Relaxed structures: amorphous Si23Ge6Sb6Te65

A learned potential made each cell by melting and quenching, and DFT then relaxed it at 0 K.

A cell of the glass, with its volume free (6 Ge, 6 Sb, 23 Si and 65 Te atoms), relaxed in r2SCAN+rVV10:
100
Lattice="15.2806 0 0 0 15.2806 0 0 0 15.2806" pbc="T T T"
Te 2.27 2.398 0.467
Sb 0.584 10.695 0.512
Te 9.747 2.404 0.647
Te 12.212 14.886 0.601
Te 4.116 12.253 0.748
Si 0.285 0.893 0.767
Te 13.407 2.21 0.823
Te 5.724 2.996 0.806
Te 15.026 5.09 0.883
Ge 7.955 4.254 1.163
Te 9.703 7.603 1.434
Si 3.934 9.797 1.461
Te 13.387 10.994 1.86
Te 7.272 14.755 2.118
Si 1.522 4.032 2.294
Sb 13.187 6.811 2.438
Te 3.293 5.813 2.577
Te 5.984 9.078 2.613
Si 9.197 0.994 2.676
Te 1.758 9.387 2.721
Te 0.284 14.493 2.691
Si 11.134 14.881 2.882
Si 5.187 4.171 2.987
Te 10.581 12.447 3.318
Te 3.997 0.503 3.452
Te 11.523 4.748 3.547
Te 7.321 5.454 3.465
Te 10.911 8.762 3.988
Sb 7.887 12.74 3.997
Si 1.616 0.701 4.24
Te 0.597 3.017 4.428
Te 14.96 6.959 4.629
Te 8.908 2.53 4.669
Te 3.626 11.923 4.687
Te 12.538 0.388 4.804
Te 4.819 2.623 4.97
Ge 4.794 8.823 5.082
Si 11.017 6.587 5.218
Te 14.525 11.95 5.435
Ge 10.205 0.697 5.967
Te 5.288 6.107 6.041
Si 1.61 12.555 6.044
Te 7.165 9.692 6.175
Si 13.107 6.516 6.274
Si 1.63 14.889 6.342
Te 8.35 14.144 6.41
Sb 5.197 12.998 6.803
Te 9.528 6.011 7.211
Ge 7.247 7.327 7.191
Te 2.082 8.776 7.152
Te 13.12 4.215 7.384
Te 3.786 0.078 7.559
Si 14.075 13.059 7.697
Te 11.573 12.874 7.821
Te 14.971 0.162 7.867
Si 1.912 11.183 7.903
Te 1.574 4.851 8.02
Te 13.636 7.93 8.3
Te 10.449 1.676 8.361
Si 14.584 5.667 8.838
Te 5.767 3.546 8.91
Te 4.226 11.372 8.927
Te 15.191 11.565 9.434
Si 11.002 14.75 9.45
Te 6.715 7.561 9.768
Te 6.764 14.829 9.81
Si 2.766 6.035 9.877
Te 2.074 8.42 9.929
Si 5.097 5.68 10.055
Si 9.055 13.993 10.63
Te 9.233 11.477 10.767
Te 2.774 13.663 10.869
Te 2.774 1.982 11.06
Te 13.778 2.559 11.061
Te 12.837 14.986 11.132
Te 9.603 4.216 11.262
Te 14.387 5.516 11.374
Sb 5.484 2.484 11.549
Ge 5.369 13.709 11.766
Te 1.938 5.43 12.221
Te 6.04 11.283 12.337
Te 10.441 8.269 12.427
Te 1.915 11.459 12.363
Te 5.05 5.218 12.575
Sb 11.564 2.658 12.776
Ge 2.568 0.098 12.871
Si 9.979 5.875 13.097
Te 12.463 11.85 13.085
Si 9.958 12.23 13.107
Te 9.125 14.626 13.084
Si 3.979 11.129 13.774
Te 0.352 14.651 14.032
Te 4.954 15.119 13.959
Te 14.585 8.715 14.17
Te 11.95 5.026 14.342
Te 3.639 8.72 14.432
Te 7.981 6.239 14.641
Si 10.465 9.155 14.84
Si 12.606 10.095 14.918
Te 8.866 11.079 15.05

A cell of the glass, with its volume free (6 Ge, 6 Sb, 23 Si and 65 Te atoms), relaxed in r2SCAN+rVV10:
100
Lattice="15.0233 0 0 0 15.0233 0 0 0 15.0233" pbc="T T T"
Te 12.539 1.491 0.042
Te 14.488 14.582 0.373
Te 8.068 5.877 0.699
Te 5.731 13.403 0.66
Te 10.564 9.543 0.798
Te 7.329 1.596 0.87
Te 4.358 4.338 0.892
Te 14.998 4.899 0.897
Sb 4.424 10.884 0.93
Ge 13.076 8.975 1.191
Sb 9.476 14.884 1.723
Te 14.274 11.173 1.919
Si 2.265 5.218 2.05
Te 8.017 12.511 2.018
Te 11.3 4.5 2.219
Te 2.966 7.593 2.38
Sb 2.93 0.011 2.47
Te 7.135 8.767 2.671
Te 0.63 1.712 2.992
Si 9.142 5.608 2.966
Te 13.682 7.475 3.245
Te 12.149 13.817 3.631
Sb 1.004 9.23 3.709
Te 3.769 11.201 3.692
Si 1.794 3.762 3.831
Te 9.442 7.921 3.975
Ge 12.541 11.137 4.013
Te 4.88 1.322 4.065
Te 7.712 4.146 4.468
Ge 5.93 10 4.651
Te 0.982 13.615 4.736
Te 12.207 2.22 4.884
Si 3.351 2.905 5.285
Te 0.265 5.005 5.412
Te 9.747 11.255 5.583
Si 10.61 13.689 5.633
Te 8.682 0.211 5.67
Te 4.528 5.062 5.942
Te 14.58 11.251 5.884
Te 7.073 12.07 5.885
Te 11.374 4.538 6.302
Te 2.442 8.539 6.499
Si 0.583 0.194 6.598
Si 2.272 5.972 6.635
Te 5.318 8.458 6.621
Si 8.857 4.631 6.673
Si 13.402 1.047 6.815
Si 2.261 1.814 7.077
Te 14.412 8.527 7.109
Te 3.907 11.842 7.344
Sb 11.085 8.074 7.369
Te 12.08 14.044 7.709
Te 8.594 6.804 7.966
Ge 9.726 1.265 8.146
Te 4.188 0.834 8.412
Te 7.746 3.18 8.39
Te 13.648 2.707 8.703
Si 1.142 3.096 8.697
Te 0.532 13.757 8.663
Si 3.036 13.66 8.89
Te 1.721 5.553 9.044
Te 10.982 10.345 9.04
Te 8.168 14.308 9.138
Te 12.467 6.671 9.465
Te 15.012 9.879 9.511
Si 4.706 10.845 9.544
Te 7.237 10.78 9.578
Te 5.817 7.01 10.195
Te 3.566 8.638 10.203
Si 12.753 9.031 10.308
Si 1.619 2.533 10.914
Sb 9.899 4.284 10.887
Te 11.066 1.665 11.001
Te 3.665 12.605 11.098
Si 7.161 8.893 11.253
Te 4.011 3.002 11.611
Te 0.793 0.287 11.738
Te 7.339 14.951 11.721
Te 14.933 4.166 11.942
Te 9.337 7.926 12.085
Te 14.117 11.81 12.351
Te 7.58 4.009 12.49
Si 12.747 9.695 12.542
Te 9.264 11.95 12.703
Si 9.463 0.841 12.752
Ge 1.212 10.146 13.003
Te 2.61 6.777 13.102
Te 11.574 5.234 13.203
Te 5.851 9.801 13.227
Si 10.526 9.884 13.318
Ge 3.008 4.249 13.68
Te 14.244 8.164 13.945
Si 1.104 1.017 14.133
Si 0.819 3.367 14.136
Te 10.791 14.097 14.124
Si 8.848 2.612 14.175
Te 5.104 7.347 14.255
Te 3.509 0.734 14.778
Te 1.992 11.884 14.946
Si 10.07 4.453 15.013

A cell of the glass, with its volume free (6 Ge, 6 Sb, 23 Si and 65 Te atoms), relaxed in r2SCAN+rVV10:
100
Lattice="15.3365 0 0 0 15.3365 0 0 0 15.3365" pbc="T T T"
Sb 0.391 0.58 0.037
Te 6.311 5.123 0.181
Te 4.254 1.664 0.268
Te 13.047 15.085 0.476
Te 12.537 6.083 0.645
Te 8.486 1.722 0.675
Te 0.234 3.347 0.729
Si 13.067 3.624 0.731
Te 6.031 13.42 0.693
Si 8.53 8.99 0.815
Te 13.73 10.955 0.845
Te 0.779 7.575 0.948
Te 6.001 9.153 0.929
Te 9.511 11.313 0.994
Si 6.31 2.83 1.253
Te 2.714 11.05 1.61
Si 10.255 5.703 1.696
Si 0.468 9.928 1.842
Te 1.289 14.575 2.364
Si 12.802 0.572 2.888
Ge 12.431 2.932 2.913
Te 9.375 7.769 2.86
Te 3.474 7.22 3.09
Te 10.119 3.987 3.53
Te 6.54 2.869 3.824
Te 14.872 6.025 3.894
Si 14.861 0.09 3.958
Te 10.948 14.638 4.024
Te 0.187 9.835 4.31
Te 5.273 11.041 4.443
Te 4.47 14.071 4.383
Te 4.139 1.593 4.589
Si 13.864 3.79 4.647
Ge 1.4 12.218 4.817
Sb 2.213 5.487 4.878
Te 5.682 7.015 4.877
Te 7.141 14.443 5.126
Te 0.316 2.127 5.25
Te 9.35 11.102 5.599
Te 14.426 13.551 5.567
Si 7.055 12.072 5.984
Te 11.46 8.274 6.09
Te 11.022 1.034 6.161
Te 8.477 5.947 6.448
Te 12.534 4.366 6.732
Sb 13.848 6.895 6.771
Si 4.471 8.109 6.814
Si 4.278 10.493 6.772
Te 2.099 7.276 7.111
Si 4.406 1.664 7.186
Te 2.07 11.524 7.338
Te 7.348 3.675 7.4
Te 4.548 4.158 7.447
Sb 13.24 0.364 7.868
Si 10.118 11.345 8.03
Te 2.402 0.451 8.138
Te 12.626 11.497 8.089
Te 6.04 11.636 8.24
Te 6.311 0.432 8.316
Si 10.991 7.874 8.54
Te 0.261 3.869 8.579
Te 5.946 7.492 8.76
Te 9.462 13.569 9.02
Si 12.007 13.722 9.107
Te 10.183 5.623 9.358
Te 13.334 7.963 9.519
Te 9.305 9.459 9.484
Si 1.884 2.31 9.786
Te 11.86 2 9.854
Si 14.087 3.011 10.454
Te 2.236 6.372 10.624
Si 4.311 7.892 10.625
Ge 5.45 1.108 10.764
Te 3.464 10.264 10.819
Te 3.912 3.187 11.03
Te 0.273 1.21 11.396
Sb 11.836 6.392 11.617
Te 12.694 14.055 11.552
Te 7.588 2.233 11.815
Te 14.04 4.781 12.217
Te 4.437 14.446 12.222
Te 6.042 7.31 12.383
Te 14.913 8.91 12.557
Te 12.035 11.553 12.561
Te 7.237 11.076 12.725
Te 10.14 4.226 13.118
Te 0.423 12.98 13.14
Te 2.434 5.927 13.344
Ge 3.412 10.043 13.417
Te 9.348 14.187 13.493
Si 14.247 11.039 13.701
Si 7.698 0.74 13.829
Si 5.689 9.389 13.785
Ge 1.688 8.318 13.963
Te 9.291 7.834 14.064
Si 5.577 15.238 14.328
Te 11.766 2.186 14.379
Sb 2.874 12.419 14.469
Si 7.943 12.454 14.696
Ge 8.872 5.442 15.087

A cell of the glass, with its volume free (6 Ge, 6 Sb, 23 Si and 65 Te atoms), relaxed in r2SCAN+rVV10:
100
Lattice="15.1978 0 0 0 15.1978 0 0 0 15.1978" pbc="T T T"
Te 6.532 3.944 0.004
Te 7.264 9.835 0.157
Te 14.444 10.688 0.444
Te 5.28 13.05 0.354
Te 0.57 14.496 0.684
Ge 13.222 1.628 0.753
Si 8.98 8.04 0.805
Te 14.556 7.01 0.973
Si 13.704 13.056 1.145
Te 7.077 15.036 1.549
Te 11.087 9.191 1.644
Te 2.875 5.178 2.185
Te 14.923 3.064 2.319
Te 3.286 1.208 2.448
Te 7.686 6.659 2.518
Te 11.382 5.234 2.718
Si 13.912 5.364 2.724
Sb 10.499 14.122 2.767
Te 11.47 1.648 2.935
Te 8.751 2.384 2.923
Te 3.029 9.107 2.991
Te 1.157 11.113 2.956
Te 7.711 11.139 2.958
Si 5.322 0.005 3.348
Si 9.651 9.804 3.636
Te 13.05 13.032 3.553
Si 3.518 3.338 3.814
Si 2.121 6.877 3.916
Si 8.986 7.709 4.393
Te 4.871 12.922 4.367
Te 5.875 3.763 4.571
Te 14.905 6.572 4.746
Ge 6.203 1.24 5.159
Si 8.577 1.361 5.289
Te 10.757 6.147 5.316
Te 11.015 10.703 5.566
Te 9.831 14.45 5.612
Te 1.91 3.232 5.805
Te 3.73 6.638 5.838
Te 13.981 1.095 5.926
Te 1.069 13.796 5.882
Te 12.877 3.596 6.271
Te 7.459 8.401 6.302
Sb 3.672 9.383 6.431
Si 3.573 13.849 6.355
Te 0.86 9.502 6.679
Si 4.852 0.551 6.965
Te 8.612 3.127 7.134
Si 9.215 10.039 7.228
Si 3.458 2.293 7.572
Si 11.028 3.153 7.902
Te 7.854 12.027 7.938
Sb 0.658 11.945 8.123
Te 3.861 12.235 8.275
Te 9.286 6.571 8.359
Te 1.119 6.032 8.624
Te 12.88 11.64 8.645
Sb 13.997 0.395 8.659
Te 6.371 0.068 8.873
Te 11.189 0.864 8.972
Te 4.666 8.5 9.049
Si 10.203 8.872 9.015
Te 12.734 8.874 9.046
Te 4.729 3.844 9.07
Te 2.105 0.762 9.162
Te 11.31 5.028 9.61
Te 14.246 3.049 9.906
Si 2.51 7.659 9.994
Si 2.552 4.567 10.1
Ge 4.359 14.123 10.295
Si 8.107 11.709 10.429
Te 1.159 9.72 10.568
Si 1.406 2.603 10.765
Te 9.423 13.757 10.982
Te 9.036 9.498 11.176
Te 7.759 4.226 11.611
Ge 12.222 2.032 11.697
Te 5.814 11.907 11.676
Te 13.48 14.779 11.911
Te 3.138 6.145 11.968
Te 14.076 6.584 12.108
Te 1.693 12.735 12.257
Si 15.149 8.823 12.614
Te 5.386 0.85 12.732
Te 13.272 10.462 13.012
Te 1.653 2.044 13.19
Ge 0.515 14.844 13.197
Si 7.307 2.427 13.333
Si 6.297 13.777 13.381
Te 6.018 7.792 13.513
Ge 8.692 13.872 13.45
Si 7.451 5.761 13.637
Te 9.445 1.166 13.969
Te 12.568 3.626 14.214
Te 9.8 6.569 14.152
Te 1.941 8.784 14.204
Sb 15.061 5.021 14.27
Te 9.693 11.907 14.871
Sb 1.883 11.627 14.985
Te 11.837 13.993 15.008

A cell of the glass, with its volume free (6 Ge, 6 Sb, 23 Si and 65 Te atoms), relaxed in r2SCAN+rVV10:
100
Lattice="15.3204 0 0 0 15.3204 0 0 0 15.3204" pbc="T T T"
Te 8.168 13.217 0.307
Ge 0.387 9.343 0.419
Te 11.977 9.158 0.641
Te 14.408 14.322 0.768
Te 0.045 6.787 0.871
Sb 2.225 12.836 0.891
Te 10.823 1.266 0.971
Te 14.717 2.983 1.21
Si 12.841 6.843 1.333
Te 4.605 6.648 1.669
Te 8.741 8.19 1.686
Si 13.17 1.005 1.781
Te 4.54 13.903 2.078
Te 14.444 10.756 2.236
Si 6.867 6.888 2.812
Te 10.575 11.665 2.87
Te 8.041 4.718 3.153
Te 6.623 11.149 3.333
Te 1.407 11.841 3.414
Te 3.539 8.533 3.467
Si 8.848 9.942 3.536
Si 0.284 2.903 3.554
Sb 11.864 6.656 3.807
Te 5.293 1.854 3.89
Te 11.547 3.858 3.999
Te 1.363 0.657 4.081
Te 2.14 4.494 4.179
Te 13.054 0.282 4.255
Te 10.32 0.081 4.724
Ge 5.556 7.486 4.761
Si 13.921 3.799 4.895
Te 14.434 6.295 4.889
Si 3.057 2.282 5.038
Si 6.595 3.708 4.987
Si 10.219 12.875 5.096
Te 9.342 9.09 5.795
Si 6.435 11.302 5.827
Te 5.029 5.343 6.154
Te 12.228 11.99 6.275
Te 1.796 8.311 6.474
Te 4.115 12.097 6.542
Si 8.282 12.579 6.56
Te 6.904 14.749 6.656
Te 8.185 2.878 6.767
Te 6.464 8.914 6.839
Te 14.152 3.141 7.302
Te 8.773 5.516 7.356
Te 3.211 2.08 7.537
Ge 3.82 9.623 7.556
Te 0.074 14.191 7.752
Ge 0.68 1.394 7.941
Sb 11.507 5.168 7.935
Te 15.143 8.921 8.399
Si 11.411 12.76 8.534
Te 11.379 15.26 8.718
Te 9.04 11.924 8.866
Te 5.474 13.976 8.943
Te 2.245 5.689 9.156
Te 11.373 7.557 9.485
Te 6.396 4.295 9.96
Sb 5.357 6.963 10.01
Si 1.485 8.027 10.04
Te 7.56 8.72 10.113
Te 12.997 11.629 10.068
Sb 13.788 14.664 10.116
Te 3.315 9.801 10.167
Te 15.199 1.918 10.345
Te 11.265 3.659 10.346
Te 6.995 0.547 10.479
Te 2.512 14.401 10.538
Te 2.45 3.877 11.279
Si 10.862 5.933 11.345
Si 4.929 3.651 11.865
Te 14.546 5.62 12.015
Si 0.664 7.667 12.208
Si 5.441 1.373 12.303
Te 10.429 9.876 12.256
Te 0.639 13.294 12.338
Te 9.606 0.849 12.54
Si 8.332 8.318 12.46
Si 3.666 15.229 12.619
Te 8.722 5.868 12.69
Ge 4.985 7.154 12.723
Sb 9.034 13.442 12.911
Si 12.385 6.372 13.05
Te 13.462 1.659 13.124
Te 14.654 9.757 13.114
Te 4.706 13.066 13.387
Si 12.308 8.685 13.514
Te 2.542 6.944 13.73
Ge 0.051 0.048 13.875
Te 11.695 13.158 13.939
Te 5.49 4.912 14.018
Te 6.41 8.967 13.985
Si 11.515 0.338 14.064
Te 2.309 1.269 14.284
Te 6.218 1.378 14.733
Te 11.674 5.185 15.17
Te 2.796 10.159 15.246
Si 5.902 14.217 15.269

A cell of the glass, with its volume free (6 Ge, 6 Sb, 23 Si and 65 Te atoms), relaxed in r2SCAN+rVV10:
100
Lattice="15.2219 0 0 0 15.2219 0 0 0 15.2219" pbc="T T T"
Si 0.643 10.887 0.223
Te 12.211 1.373 0.417
Te 0.796 13.417 0.364
Te 10.277 8.928 0.536
Te 5.136 13.201 0.838
Te 5.947 9.176 0.928
Ge 3.08 3.592 1.198
Te 13.749 10.01 1.231
Te 8.75 14.179 1.217
Te 0.911 2.222 1.524
Te 7.69 5.5 1.528
Si 8.14 8.004 1.516
Te 2.446 9.74 1.518
Te 5.193 2.186 1.998
Si 11.068 15.074 2.126
Si 0.388 6.508 2.308
Si 6.217 11.361 2.27
Te 12.462 12.983 2.324
Te 2.933 6.055 2.482
Te 8.747 11.595 2.708
Si 4.75 14.979 2.699
Ge 14.839 8.672 3.198
Te 12.407 4.435 3.32
Si 0.723 2.949 3.927
Si 14.796 4.978 3.863
Te 8.555 8.605 3.953
Te 2.68 14.366 4
Te 6.826 14.804 4.133
Te 10.323 1.06 4.203
Te 12.419 8.514 4.348
Te 6.091 7.382 4.543
Te 1.178 10.285 4.509
Te 4.999 11.034 4.453
Si 12.329 2.478 4.903
Te 13.173 12.954 5.004
Te 14.508 1.219 5.062
Te 2.927 3.105 5.107
Te 8.86 4.377 5.108
Si 5.773 13.1 5.675
Si 12.763 10.552 5.758
Te 15.13 6.394 5.896
Si 7.287 5.939 6.238
Sb 9.942 13.164 6.402
Te 3.772 14.323 6.639
Sb 2.325 5.256 6.85
Te 14.937 10.376 6.975
Si 11.587 2.777 7.131
Te 10.622 10.519 7.071
Te 7.692 1.123 7.156
Si 9.27 3.082 7.276
Te 7.386 12.458 7.531
Te 5.596 4.665 7.562
Te 8.184 7.754 7.78
Te 4.09 8.714 7.781
Te 12.503 4.976 7.971
Te 12.592 0.802 8.371
Te 1.14 3.422 8.616
Si 10.81 14.214 8.723
Sb 5.745 6.998 9.244
Te 8.654 4.062 9.5
Te 0.325 7.588 9.584
Ge 7.077 0.72 9.684
Te 5.258 14.042 9.674
Te 1.899 11.618 9.763
Ge 2.554 9.062 9.883
Te 12.37 12.751 10.033
Te 7.681 10.382 10.121
Te 10.363 7.751 10.175
Si 1.1 5.282 10.311
Sb 11.163 4.883 10.446
Ge 9.342 15.184 10.465
Sb 3.451 0.863 10.729
Te 5.735 2.524 10.949
Te 3.507 5.606 10.957
Te 11.192 1.455 11.68
Sb 10.483 11.293 11.698
Te 15.164 0.044 11.826
Te 14.759 4.418 12.094
Te 3.813 8.439 12.144
Te 8.452 13.347 12.247
Te 12.443 8.327 12.309
Si 2.055 11.811 12.276
Si 8.96 7.518 12.381
Te 7.388 5.598 12.604
Te 7.775 9.699 12.787
Te 1.392 2.438 12.901
Te 4.342 11.162 12.986
Te 0.287 10.219 13.053
Si 1.51 13.902 13.202
Te 3.626 0.073 13.46
Si 10.735 7.35 13.867
Si 10.323 1.109 13.994
Te 3.528 4.423 14.038
Te 11.964 12.533 14.022
Si 10.012 14.025 14.163
Te 11.209 4.948 14.462
Si 8.704 4.627 14.59
Te 8.126 2.156 14.748
Te 15.122 6.375 15.108
Ge 2.54 7.158 15.08
